Relaxed point defects in Na5Ca7Co4N12 (Pm)

Each is one defect in a periodic cell, named by the atoms that it adds and removes. Nearby atoms may have rearranged, and its site needn't be the most stable one. Unless it was free, the lattice is the bulk crystal's, which may come from another functional.

One N vacancy (Ca28Co16N47Na20, net moment 1 μB), relaxed in r2SCAN:
111
Lattice="-8.5842 -0.0202 9.7506 -8.6442 -9.774 -0.1051 17.2281 -9.754 -9.6056" pbc="T T T"
N 8.672 -17.075 -8.354
N 11.376 -14.642 -8.344
N 14.649 -9.75 -8.322
Co 12.986 -9.754 -7.746
Co 8.661 -12.199 -6.676
N 4.32 -14.662 -6.132
N 10.29 -12.211 -6.05
N 10.291 -7.32 -6.06
N 7.013 -17.104 -6.021
Ca 6.694 -14.656 -6.023
N 7.021 -12.21 -6.048
Ca 10.581 -9.764 -6.048
N 12.952 -9.776 -6.03
Na 4.276 -17.1 -5.861
N 1.373 -14.657 -3.752
Na 4.227 -14.655 -3.772
Na 4.199 -9.768 -3.794
N 1.497 -9.766 -3.662
Ca 1.881 -17.097 -3.639
Ca 1.883 -12.2 -3.639
Ca 6.629 -12.208 -3.572
N 10.022 -9.764 -3.64
Ca 6.629 -7.321 -3.582
N 4.248 -17.098 -3.507
N 6.983 -14.65 -3.528
N 4.264 -12.221 -3.515
N 6.991 -9.763 -3.546
N 4.264 -7.324 -3.524
N 6.986 -4.878 -3.548
Co -0.084 -9.769 -3.119
Co -0.108 -14.667 -2.963
Co 8.539 -9.768 -2.853
Co -4.408 -12.212 -1.918
Co 4.244 -12.211 -1.792
Co 4.245 -7.315 -1.801
N 2.588 -17.109 -1.26
N -0.114 -14.684 -1.309
N 2.597 -12.223 -1.255
N 2.599 -7.321 -1.26
N -0.115 -4.873 -1.328
N 2.586 -2.44 -1.291
N -2.788 -12.209 -1.212
Na 2.448 -9.77 -1.161
N 8.531 -9.78 -1.198
N -2.794 -7.331 -1.216
Ca -2.512 -14.663 -1.115
Na 2.353 -14.666 -1.111
N 5.868 -12.211 -1.102
Ca -2.643 -9.769 -1.144
N 5.869 -7.331 -1.113
Na 2.353 -4.877 -1.131
Na 0.068 -17.111 -0.967
Na 0.073 -12.263 -1.026
Ca 6.138 -9.77 -1.002
Na 0.078 -7.281 -1.032
Na -8.558 -9.768 0.923
Na 0.092 -14.653 1.046
Na 0.092 -4.881 1.026
Ca -6.182 -12.214 1.068
Na 0.102 -9.762 1.074
Ca -6.182 -7.333 1.059
Ca -2.284 -12.219 1.246
Ca 2.469 -12.221 1.185
Ca -2.283 -7.322 1.238
Ca 2.47 -7.324 1.177
Ca -2.277 -2.437 1.238
Ca -2.277 -17.105 1.268
N -2.572 -14.662 1.313
N 0.087 -12.167 1.348
N -5.833 -9.769 1.266
N -2.553 -9.771 1.26
N 0.088 -7.346 1.338
N -2.575 -4.879 1.293
N 2.782 -9.769 1.375
N 2.795 -4.876 1.386
N 0.088 -2.43 1.364
Co -4.232 -14.661 1.902
Co -4.215 -9.774 1.875
Co -4.235 -4.888 1.882
Co -8.567 -12.219 2.978
Co -8.568 -7.347 2.972
Co 0.077 -7.344 3.066
Ca -6.645 -14.664 3.596
N -6.932 -12.222 3.591
Ca -10.553 -9.784 3.622
Ca -6.626 -9.786 3.618
N -4.245 -9.797 3.592
N -6.933 -7.35 3.586
Ca -6.647 -4.903 3.577
N -4.266 -4.909 3.599
Ca -1.882 -9.783 3.71
N -1.564 -7.341 3.693
Ca -1.892 -4.889 3.707
N -1.571 -2.448 3.697
Na -4.309 -12.237 3.88
Na -4.31 -7.347 3.872
Na -4.31 -2.464 3.86
Na -12.997 -9.789 5.826
N -7.212 -4.893 5.978
Na -4.359 -4.902 5.959
Ca -10.593 -12.215 6.065
Ca -10.592 -7.357 6.057
Ca -6.702 -7.355 6.106
Ca -6.703 -2.457 6.084
N -10.292 -9.784 6.182
N -4.337 -2.465 6.214
Co -8.694 -4.89 6.768
Co -12.993 -7.337 7.821
Na -14.895 -9.794 8.496
Ca -11.098 -4.896 8.616
Na -8.515 -2.463 8.753
